Relaxed structures from a DFT study of an O vacancy in a stack of orthorhombic Hf0.5Zr0.5O2 between TiN(111) electrodes with 5.6 more O per nm²

They can include metastable forms and reference structures, such as a clean host or a free molecule. Learned potentials proposed many of the starting structures, and made any amorphous part.

A periodic cell (Hf36N60O161Ti80Zr36), relaxed in r2SCAN:
373
Lattice="15.1531 0 0 0 10.5307 0 -0.4786 1.3889 25.1728" pbc="T T T"
Ti 1.729 2.507 0.03
Ti 7.704 2.523 0.015
Ti 4.678 2.573 0.02
Ti 9.191 5.101 0.035
Ti 6.163 5.197 0
Ti 12.298 5.255 0.013
Ti 1.704 7.788 0.042
Ti 4.66 7.849 0.013
Ti 7.739 7.803 0.004
Ti 10.741 7.83 0.002
Ti 3.179 10.375 0.048
Ti 9.207 10.351 0.035
Ti 3.218 5.132 0.074
N 12.255 3.466 1.007
N 1.675 0.782 1.133
N 4.694 0.793 1.121
N 7.706 0.782 1.126
N 10.726 0.78 1.1
N 13.782 0.85 1.052
N 0.194 3.448 1.081
N 6.201 3.438 1.117
N 1.66 6.041 1.119
N 7.706 6.05 1.123
N 10.754 6.03 1.068
N 4.7 6.08 1.144
N 13.787 6.099 1.115
N 0.146 8.711 1.083
N 6.208 8.701 1.108
N 12.276 8.725 1.084
N 3.196 3.407 1.171
N 9.194 3.383 1.162
N 9.228 8.646 1.152
N 3.183 8.669 1.172
Ti 13.796 4.324 2.245
Ti 0.13 1.676 2.281
Ti 3.171 1.67 2.308
Ti 6.205 1.68 2.309
Ti 9.232 1.66 2.3
Ti 12.284 1.7 2.256
Ti 1.669 4.304 2.297
Ti 4.708 4.296 2.333
Ti 7.698 4.289 2.324
Ti 10.735 4.285 2.272
Ti 3.199 6.948 2.325
Ti 6.205 6.946 2.307
Ti 9.237 6.934 2.3
Ti 0.125 6.95 2.296
Ti 12.28 6.957 2.294
Ti 1.673 9.574 2.297
Ti 4.696 9.558 2.321
Ti 7.714 9.557 2.321
Ti 10.74 9.564 2.283
Ti 13.785 9.611 2.267
N 1.655 2.557 3.539
N 10.753 2.551 3.529
N 13.783 2.57 3.509
N 0.141 5.196 3.528
N 12.269 5.196 3.513
N 1.651 7.821 3.539
N 10.757 7.815 3.539
N 13.783 7.835 3.522
N 0.141 10.464 3.528
N 12.27 10.471 3.509
N 4.697 2.538 3.569
N 7.718 2.53 3.572
N 3.179 5.186 3.559
N 6.204 5.167 3.572
N 9.229 5.167 3.551
N 4.701 7.811 3.575
N 7.722 7.797 3.57
N 6.204 10.43 3.565
N 9.227 10.431 3.555
N 3.182 10.45 3.558
Ti 1.649 0.815 4.785
Ti 4.701 0.787 4.809
Ti 7.702 0.762 4.82
Ti 10.747 0.799 4.779
Ti 13.784 0.804 4.772
Ti 0.133 3.443 4.768
Ti 3.174 3.43 4.803
Ti 6.217 3.386 4.84
Ti 9.24 3.428 4.797
Ti 12.279 3.449 4.752
Ti 7.704 6.031 4.819
Ti 1.65 6.077 4.788
Ti 4.699 6.053 4.809
Ti 10.741 6.059 4.784
Ti 13.788 6.063 4.785
Ti 0.133 8.708 4.774
Ti 3.17 8.696 4.803
Ti 6.218 8.653 4.837
Ti 9.239 8.687 4.797
Ti 12.284 8.714 4.759
N 12.273 1.706 5.943
N 10.751 4.335 5.936
N 10.755 9.603 5.931
N 6.197 1.625 6.032
N 0.145 1.685 5.975
N 3.173 1.699 5.952
N 9.248 1.654 5.977
N 1.65 4.327 5.952
N 4.679 4.283 5.997
N 7.726 4.251 6.041
N 13.771 4.324 5.967
N 6.198 6.889 6.031
N 9.251 6.919 5.979
N 0.148 6.95 5.976
N 3.173 6.966 5.959
N 12.273 6.968 5.951
N 4.679 9.55 5.994
N 7.728 9.517 6.04
N 1.653 9.596 5.955
N 13.775 9.594 5.962
Ti 1.693 2.583 7.048
Ti 10.777 2.607 7.032
Ti 3.146 5.231 7.049
Ti 12.214 5.208 7.029
Ti 10.781 7.881 7.036
Ti 12.222 10.478 7.025
Ti 7.734 2.45 7.108
Ti 4.659 2.542 7.097
Ti 13.781 2.584 7.05
Ti 6.191 5.119 7.102
Ti 0.152 5.192 7.062
Ti 9.257 5.184 7.088
Ti 7.738 7.718 7.109
Ti 1.689 7.849 7.051
Ti 4.666 7.813 7.096
Ti 13.785 7.852 7.053
Ti 6.191 10.382 7.106
Ti 9.263 10.446 7.086
Ti 0.15 10.456 7.06
Ti 3.151 10.501 7.051
O 1.63 0.857 8.334
O 10.756 0.868 8.266
O 3.166 3.498 8.287
O 12.299 3.497 8.326
O 1.631 6.121 8.338
O 10.75 6.153 8.277
O 3.17 8.764 8.287
O 12.308 8.777 8.304
O 4.562 0.638 8.535
O 7.553 0.633 8.533
O 13.971 0.812 8.527
O 6.36 3.242 8.53
O 9.362 3.269 8.522
O -0.029 3.438 8.526
O 4.557 5.905 8.527
O 7.545 5.888 8.519
O 13.981 6.075 8.537
O 6.366 8.522 8.537
O 9.362 8.531 8.512
O -0.034 8.708 8.54
Hf 0.467 1.776 9.783
Hf 13.461 4.416 9.779
Hf 0.463 7.036 9.792
Hf 13.463 9.674 9.773
Hf 5.874 1.556 9.891
Hf 8.032 4.185 9.87
Hf 5.859 6.816 9.888
Hf 8.017 9.457 9.854
Hf 10.613 1.945 9.997
Hf 3.298 4.58 10.023
Hf 10.581 7.191 10.024
Hf 3.307 9.844 10.023
O 12.079 5.784 10.609
O 12.087 11.074 10.624
O 1.84 3.176 10.65
O 9.248 5.737 10.713
O 1.841 8.441 10.652
O 9.308 11.061 10.748
O 4.6 3.131 10.777
O 4.612 8.406 10.785
O 12.018 8.519 10.818
O 1.909 0.63 10.87
O 7.21 2.594 10.948
O 12.02 3.249 10.852
O 6.657 5.196 10.905
O 1.899 5.892 10.874
O 7.216 7.834 10.939
O 6.708 10.489 10.953
O 14.51 3.182 11.134
O 14.504 8.44 11.148
O 14.573 11.07 11.135
O 9.48 3.289 11.25
O 14.563 5.817 11.16
O 9.435 8.628 11.188
O 4.445 0.664 11.259
O 4.429 5.935 11.257
Zr 13.045 1.904 12.143
Zr 3.073 2.11 12.092
Zr 10.856 4.685 12.084
Zr 3.075 7.377 12.096
Zr 10.853 10.003 12.056
Zr 0.894 4.548 12.178
Zr 13.039 7.196 12.157
Zr 0.901 9.815 12.17
O 10.66 6.802 12.263
Zr 8.438 1.676 12.409
Zr 5.47 4.324 12.421
Zr 8.452 7.003 12.411
Zr 5.455 9.612 12.445
O 1.649 3.056 13.442
O 11.823 3.19 13.399
O 12.399 5.628 13.37
O 2.123 5.844 13.438
O 7.078 5.759 13.421
O 1.644 8.328 13.446
O 6.889 8.384 13.438
O 11.902 8.531 13.414
O 12.293 10.974 13.421
O 2.106 11.102 13.447
O 6.868 3.115 13.466
O 7.022 11.016 13.461
O 4.315 2.654 13.695
O 4.328 7.927 13.697
O 9.601 10.525 13.659
O 9.656 5.191 13.758
O 14.196 2.43 13.877
O -0.195 5.052 13.934
O 14.197 7.689 13.883
O -0.241 10.344 13.887
O 9.215 2.562 14.07
O 4.708 5.232 14.089
O 9.203 7.855 14.114
O 4.679 10.504 14.112
Hf 10.904 1.588 14.61
Hf 10.929 6.857 14.56
Hf 0.714 1.554 14.709
Hf 5.818 1.626 14.747
Hf 3.025 4.23 14.658
Hf 8.101 4.233 14.726
Hf 13.252 4.172 14.663
Hf 0.72 6.819 14.706
Hf 5.844 6.88 14.725
Hf 3.009 9.492 14.675
Hf 8.09 9.522 14.726
Hf 13.247 9.479 14.691
O 12.191 5.591 15.845
O 11.855 2.946 15.897
O 11.844 8.214 15.893
O 12.188 10.847 15.937
O 1.745 2.94 15.962
O 6.786 2.983 16.015
O 2.094 5.575 15.971
O 7.128 5.613 15.971
O 1.749 8.201 15.97
O 6.793 8.254 15.994
O 2.077 10.841 15.985
O 7.121 10.885 15.989
O 9.824 6.333 16.322
O -0.309 1.022 16.448
O 9.811 1.054 16.354
O 4.119 3.694 16.398
O 14.223 3.669 16.449
O 14.243 8.94 16.442
O 4.113 8.963 16.409
O 4.771 1.112 16.516
O 9.147 3.715 16.465
O -0.29 6.297 16.451
O 4.783 6.381 16.49
O 9.141 9.007 16.472
Zr 13.191 1.918 17.217
Zr 10.831 4.581 17.151
Zr 8.219 7.189 17.241
Zr 13.2 7.198 17.18
Zr 10.801 9.832 17.215
Zr 3.107 1.949 17.287
Zr 8.197 1.932 17.257
Zr 0.722 4.556 17.261
Zr 5.745 4.579 17.273
Zr 3.121 7.207 17.275
Zr 0.715 9.83 17.299
Zr 5.742 9.843 17.271
O 12.189 5.841 18.407
O 11.818 3.205 18.454
O 7.127 5.897 18.527
O 11.832 8.468 18.458
O 7.115 11.152 18.532
O 1.756 3.257 18.575
O 6.803 3.273 18.589
O 2.076 5.877 18.561
O 1.766 8.518 18.584
O 6.789 8.523 18.584
O 12.204 11.109 18.572
O 2.065 11.16 18.584
O 9.768 5.19 18.848
O 14.262 2.532 18.913
O 14.234 7.827 18.935
O 9.751 10.454 18.913
O 9.177 2.528 18.988
O 4.148 2.587 19.019
O -0.323 5.19 18.968
O 4.704 5.203 18.99
O 4.153 7.85 19.013
O 9.208 7.817 18.952
O -0.311 10.437 19.027
O 4.71 10.467 19.001
Hf 13.159 4.244 19.687
Hf 10.886 6.879 19.719
Hf 13.137 9.513 19.743
Hf 10.84 1.627 19.78
Hf 0.689 1.664 19.821
Hf 5.812 1.669 19.78
Hf 3.082 4.289 19.843
Hf 8.212 4.294 19.796
Hf 0.688 6.921 19.765
Hf 5.808 6.922 19.78
Hf 3.115 9.547 19.846
Hf 8.169 9.526 19.793
O 12.12 5.529 20.904
O 11.911 2.851 21.033
O 11.82 8.219 21.028
O 7.09 5.563 21.078
O 7.119 10.845 21.079
O 1.699 2.973 21.168
O 6.778 2.967 21.196
O 2.057 5.629 21.157
O 6.786 8.207 21.206
O 1.658 8.256 21.184
O 2.095 10.877 21.172
O 14.233 3.664 21.328
O 9.679 6.218 21.266
O 9.262 3.58 21.419
O 4.711 6.281 21.414
O -0.367 6.367 21.406
O 14.104 9.016 21.448
O 4.743 11.55 21.425
O 9.769 11.481 21.406
O 4.12 3.636 21.541
O 9.213 8.855 21.45
O -0.371 11.543 21.494
O 4.116 8.877 21.553
Zr 8.214 1.902 22.239
Zr 10.823 9.786 22.198
Zr 3.143 1.919 22.271
Zr 10.83 4.665 22.306
Zr 3.118 7.112 22.318
Zr 8.215 7.082 22.284
Zr 0.575 9.806 22.264
Zr 13.318 2.125 22.418
Zr 0.461 4.721 22.358
Zr 5.685 4.675 22.394
Zr 5.689 9.912 22.389
Zr 13.269 7.275 22.541
O 11.707 6.256 23.299
O 14.064 5.478 23.616
O 11.823 3.209 23.737
O 11.868 8.764 23.728
O -0.291 3.013 23.819
O 9.542 5.316 23.777
O 7.006 5.82 23.752
O -0.264 8.391 23.811
O 7.173 11.006 23.771
O 5.712 3.19 23.908
O 1.457 5.711 23.905
O 4.214 5.707 23.86
O 5.711 8.475 23.926
O 1.214 10.911 23.921
O 4.215 10.956 23.862
O 13.319 11.139 23.89
O 8.651 2.85 23.986
O 2.728 2.971 23.979
O 8.701 8.183 23.973
O 2.715 8.274 23.974
O 10.235 10.906 23.953
Ti 13.38 4.012 25.097
Ti -0.351 6.619 25.113
Ti 13.305 9.234 25.111
Ti 11.767 11.865 25.148
Ti 10.179 3.913 25.167
Ti 5.716 11.848 25.159
Ti -0.293 11.875 25.156

A periodic cell (Hf36N60O161Ti80Zr36, net moment 0.9 μB), relaxed in HSE06:
373
Lattice="15.1531 0 0 0 10.5307 0 -0.4786 1.3889 25.1728" pbc="T T T"
Ti 10.679 2.468 0.031
Ti 10.779 7.787 0.011
Ti 12.256 10.432 0.016
Ti 7.684 2.424 0.078
Ti 1.724 2.512 0.084
Ti 3.23 5.078 0.085
Ti 9.216 5.081 0.061
Ti 12.316 5.199 0.065
Ti 7.71 7.706 0.056
Ti 1.705 7.795 0.089
Ti 3.198 10.33 0.063
Ti 9.249 10.354 0.073
N 1.684 0.745 1.134
N 4.718 0.769 1.131
N 10.754 0.758 1.148
N 13.77 0.861 1.085
N 6.198 3.419 1.127
N 0.201 3.456 1.106
N 12.248 3.455 1.058
N 1.675 6.016 1.123
N 10.775 6.007 1.093
N 0.143 8.701 1.096
N 6.211 8.686 1.121
N 12.289 8.705 1.098
N 7.753 0.733 1.17
N 9.188 3.349 1.182
N 3.19 3.397 1.205
N 7.754 6.004 1.159
N 4.719 6.056 1.151
N 13.781 6.088 1.187
N 9.224 8.618 1.153
N 3.17 8.66 1.201
Ti 6.266 1.615 2.335
Ti 9.247 1.648 2.305
Ti 0.166 1.672 2.29
Ti 3.184 1.683 2.28
Ti 12.275 1.725 2.264
Ti 1.704 4.326 2.326
Ti 7.68 4.325 2.321
Ti 10.732 4.303 2.273
Ti 13.826 4.317 2.255
Ti 0.155 6.936 2.314
Ti 6.27 6.891 2.327
Ti 9.261 6.914 2.291
Ti 3.226 6.965 2.296
Ti 12.283 6.982 2.284
Ti 4.681 9.47 2.343
Ti 1.722 9.591 2.34
Ti 7.698 9.595 2.332
Ti 10.752 9.577 2.269
Ti 13.806 9.599 2.256
Ti 4.702 4.21 2.368
N 10.763 2.528 3.536
N 1.675 2.553 3.536
N 13.789 2.567 3.51
N 0.162 5.185 3.534
N 12.274 5.189 3.523
N 1.668 7.814 3.533
N 10.769 7.796 3.532
N 13.792 7.831 3.524
N 0.161 10.45 3.525
N 12.287 10.461 3.512
N 4.711 2.526 3.571
N 7.724 2.51 3.57
N 6.203 5.14 3.575
N 3.195 5.17 3.558
N 9.22 5.156 3.56
N 4.713 7.794 3.58
N 7.729 7.778 3.566
N 3.195 10.433 3.557
N 6.205 10.402 3.57
N 9.226 10.411 3.558
Ti 1.63 0.795 4.798
Ti 4.68 0.778 4.769
Ti 10.756 0.758 4.785
Ti 13.801 0.787 4.769
Ti 0.131 3.426 4.776
Ti 3.19 3.385 4.841
Ti 9.277 3.4 4.788
Ti 12.293 3.42 4.774
Ti 4.682 6.04 4.767
Ti 7.701 5.987 4.85
Ti 10.749 6.021 4.787
Ti 13.803 6.046 4.79
Ti 1.638 6.058 4.806
Ti 3.181 8.65 4.842
Ti 0.119 8.699 4.779
Ti 9.27 8.65 4.786
Ti 12.298 8.684 4.779
Ti 7.703 0.715 4.858
Ti 6.243 3.368 4.852
Ti 6.236 8.635 4.852
N 0.153 1.697 5.947
N 3.174 1.681 5.921
N 12.267 1.71 5.925
N 1.673 4.334 5.942
N 10.763 4.325 5.9
N 13.777 4.326 5.947
N 3.186 6.949 5.93
N 12.269 6.973 5.932
N 1.673 9.601 5.947
N 10.761 9.592 5.894
N 13.776 9.597 5.94
N 6.186 1.601 6.013
N 9.251 1.638 5.965
N 7.761 4.245 6.014
N 4.701 4.285 5.981
N 6.192 6.861 6.011
N 9.253 6.901 5.966
N 0.162 6.966 5.95
N 7.762 9.511 6.013
N 4.699 9.554 5.973
Ti 1.707 2.586 7.009
Ti 10.758 2.612 7.001
Ti 13.798 2.582 7.026
Ti 0.153 5.206 7.046
Ti 3.183 5.242 7.021
Ti 12.219 5.216 6.986
Ti 1.71 7.846 7.018
Ti 10.763 7.886 7.004
Ti 13.807 7.853 7.029
Ti 0.152 10.473 7.04
Ti 3.197 10.512 7.021
Ti 12.228 10.485 6.982
Ti 4.671 2.513 7.107
Ti 7.729 2.472 7.07
Ti 6.194 5.077 7.113
Ti 9.273 5.158 7.095
Ti 7.736 7.744 7.071
Ti 4.69 7.791 7.104
Ti 6.197 10.346 7.107
Ti 9.277 10.418 7.099
O 1.628 0.874 8.315
O 10.758 0.863 8.254
O 3.176 3.495 8.272
O 12.312 3.507 8.298
O 1.631 6.136 8.321
O 10.754 6.144 8.265
O 3.175 8.764 8.271
O 12.319 8.785 8.277
O 4.557 0.627 8.53
O 7.529 0.586 8.52
O 13.988 0.777 8.521
O 6.37 3.201 8.513
O 9.36 3.254 8.513
O -0.045 3.404 8.52
O 7.521 5.841 8.51
O 4.553 5.89 8.527
O 13.999 6.04 8.533
O 6.376 8.478 8.522
O 9.362 8.512 8.505
O -0.05 8.674 8.535
Hf 0.468 1.756 9.776
Hf 13.457 4.394 9.769
Hf 0.465 7.017 9.784
Hf 13.458 9.652 9.761
Hf 5.874 1.529 9.886
Hf 8.035 4.162 9.869
Hf 5.86 6.787 9.885
Hf 8.019 9.43 9.852
Hf 10.612 1.916 10.002
Hf 3.297 4.555 10.025
Hf 10.582 7.167 10.022
Hf 3.303 9.819 10.025
O 12.076 5.76 10.62
O 12.086 11.052 10.634
O 1.837 3.155 10.658
O 9.246 5.719 10.722
O 1.837 8.421 10.661
O 4.604 3.113 10.788
O 12.017 3.225 10.846
O 4.613 8.387 10.793
O 12.016 8.496 10.81
O 9.3 11.04 10.756
O 1.906 0.607 10.866
O 7.236 2.547 10.927
O 6.638 5.151 10.897
O 1.898 5.869 10.868
O 7.238 7.789 10.922
O 6.682 10.44 10.934
O 14.503 3.164 11.126
O 14.497 8.421 11.138
O 14.573 11.054 11.128
O 9.488 3.276 11.246
O 14.566 5.799 11.15
O 9.442 8.612 11.185
O 4.436 0.651 11.253
O 4.423 5.922 11.254
Zr 13.038 1.894 12.145
Zr 3.07 2.104 12.095
Zr 10.856 4.677 12.087
Zr 3.073 7.372 12.099
Zr 10.848 9.998 12.06
Zr 0.897 4.54 12.179
Zr 13.033 7.188 12.158
Zr 0.901 9.808 12.173
O 10.662 6.788 12.255
Zr 8.452 1.675 12.412
Zr 5.447 4.324 12.425
Zr 8.461 6.996 12.412
Zr 5.435 9.61 12.444
O 1.648 3.054 13.441
O 11.828 3.191 13.392
O 12.385 5.632 13.378
O 2.106 5.843 13.433
O 7.071 5.767 13.416
O 1.645 8.327 13.446
O 6.881 8.39 13.426
O 11.902 8.526 13.402
O 7.02 11.023 13.449
O 12.282 10.972 13.422
O 2.09 11.101 13.441
O 6.862 3.122 13.454
O 9.59 10.535 13.649
O 4.315 2.664 13.684
O 9.639 5.2 13.736
O 4.327 7.936 13.686
O 14.187 2.431 13.866
O -0.202 5.052 13.916
O 14.191 7.69 13.867
O -0.248 10.343 13.874
O 9.215 2.573 14.059
O 4.695 5.242 14.078
O 9.201 7.865 14.095
O 4.671 10.513 14.099
Hf 10.899 1.592 14.614
Hf 10.919 6.857 14.564
Hf 0.703 1.554 14.711
Hf 5.817 1.63 14.741
Hf 3.016 4.234 14.661
Hf 8.092 4.238 14.723
Hf 13.248 4.174 14.668
Hf 0.708 6.819 14.707
Hf 5.837 6.884 14.722
Hf 3.003 9.497 14.677
Hf 8.08 9.524 14.722
Hf 13.241 9.477 14.691
O 11.862 2.942 15.9
O 12.164 5.582 15.855
O 11.854 8.207 15.889
O 12.165 10.842 15.941
O 1.752 2.935 15.963
O 6.792 2.986 16.01
O 2.066 5.57 15.974
O 7.107 5.615 15.969
O 1.758 8.194 15.973
O 6.798 8.257 15.987
O 2.049 10.834 15.985
O 7.103 10.888 15.986
O 9.801 6.335 16.322
O 14.818 1.019 16.442
O 9.79 1.059 16.353
O 4.123 3.7 16.395
O 14.233 3.663 16.442
O 14.832 6.292 16.44
O 14.251 8.935 16.432
O 4.116 8.968 16.408
O 4.751 1.119 16.504
O 9.151 3.718 16.461
O 4.762 6.387 16.484
O 9.145 9.007 16.465
Zr 13.185 1.932 17.225
Zr 10.813 4.598 17.169
Zr 8.21 7.205 17.243
Zr 13.19 7.209 17.19
Zr 10.784 9.849 17.224
Zr 3.107 1.971 17.292
Zr 8.194 1.951 17.262
Zr 0.704 4.572 17.27
Zr 5.734 4.597 17.274
Zr 3.117 7.224 17.283
Zr 0.696 9.844 17.306
Zr 5.73 9.864 17.267
O 12.171 5.865 18.416
O 11.813 3.227 18.453
O 7.113 5.915 18.519
O 11.819 8.486 18.452
O 7.104 11.172 18.527
O 1.751 3.284 18.569
O 6.794 3.292 18.58
O 2.059 5.905 18.562
O 1.756 8.545 18.587
O 6.776 8.542 18.566
O 12.19 11.13 18.567
O 2.054 11.185 18.578
O 14.252 2.56 18.911
O 9.752 5.211 18.858
O 14.224 7.854 18.923
O 9.74 10.474 18.914
O 9.166 2.549 18.989
O 4.138 2.617 19.014
O -0.337 5.217 18.966
O 4.69 5.229 18.975
O 9.186 7.836 18.953
O 4.136 7.877 19.012
O -0.324 10.466 19.02
O 4.7 10.495 18.987
Hf 13.143 4.265 19.701
Hf 10.863 6.896 19.738
Hf 13.119 9.53 19.748
Hf 10.833 1.645 19.792
Hf 0.682 1.687 19.819
Hf 5.806 1.694 19.779
Hf 3.069 4.32 19.849
Hf 8.196 4.306 19.814
Hf 0.67 6.947 19.773
Hf 5.796 6.94 19.771
Hf 8.145 9.547 19.793
Hf 3.108 9.581 19.845
O 12.073 5.534 20.912
O 11.937 2.853 21.03
O 11.811 8.251 21.023
O 7.063 5.592 21.081
O 7.094 10.873 21.087
O 1.72 2.996 21.152
O 6.796 2.987 21.182
O 2.033 5.671 21.17
O 6.779 8.234 21.18
O 1.66 8.291 21.197
O 2.08 10.907 21.175
O 14.245 3.697 21.338
O 9.654 6.253 21.306
O 9.268 3.611 21.439
O 4.687 6.309 21.403
O -0.4 6.405 21.409
O 14.113 9.044 21.443
O 9.748 11.516 21.419
O 4.717 11.582 21.417
O 4.125 3.668 21.545
O 9.189 8.886 21.455
O -0.371 11.577 21.504
O 4.113 8.912 21.558
Zr 10.799 9.824 22.193
Zr 8.201 1.933 22.252
Zr 3.138 1.973 22.261
Zr 10.81 4.716 22.346
Zr 8.178 7.14 22.277
Zr 3.123 7.172 22.302
Zr 0.567 9.844 22.271
Zr 13.336 2.174 22.424
Zr 5.667 4.734 22.424
Zr 0.427 4.796 22.384
Zr 5.669 9.98 22.42
Zr 13.252 7.348 22.578
O 11.694 6.331 23.33
O 14.068 5.55 23.63
O 11.94 8.892 23.644
O 11.855 3.262 23.727
O 7.002 5.872 23.735
O -0.281 3.076 23.832
O 9.578 5.295 23.84
O 4.231 5.716 23.845
O -0.223 8.421 23.81
O 4.235 10.959 23.849
O 7.14 11.054 23.766
O 5.74 3.219 23.893
O 1.473 5.681 23.929
O 5.732 8.498 23.907
O 1.238 10.893 23.93
O 13.363 11.228 23.91
O 8.662 2.833 24.007
O 2.752 2.948 24.006
O 2.745 8.246 24.002
O 8.702 8.157 23.982
O 10.242 10.908 23.977
Ti 13.374 4.035 25.098
Ti -0.375 6.653 25.131
Ti 5.711 6.658 25.143
Ti 13.308 9.152 25.099
Ti 5.742 11.911 25.135
Ti 4.196 4 25.17
Ti 4.176 9.273 25.169
Ti -0.307 11.871 25.161
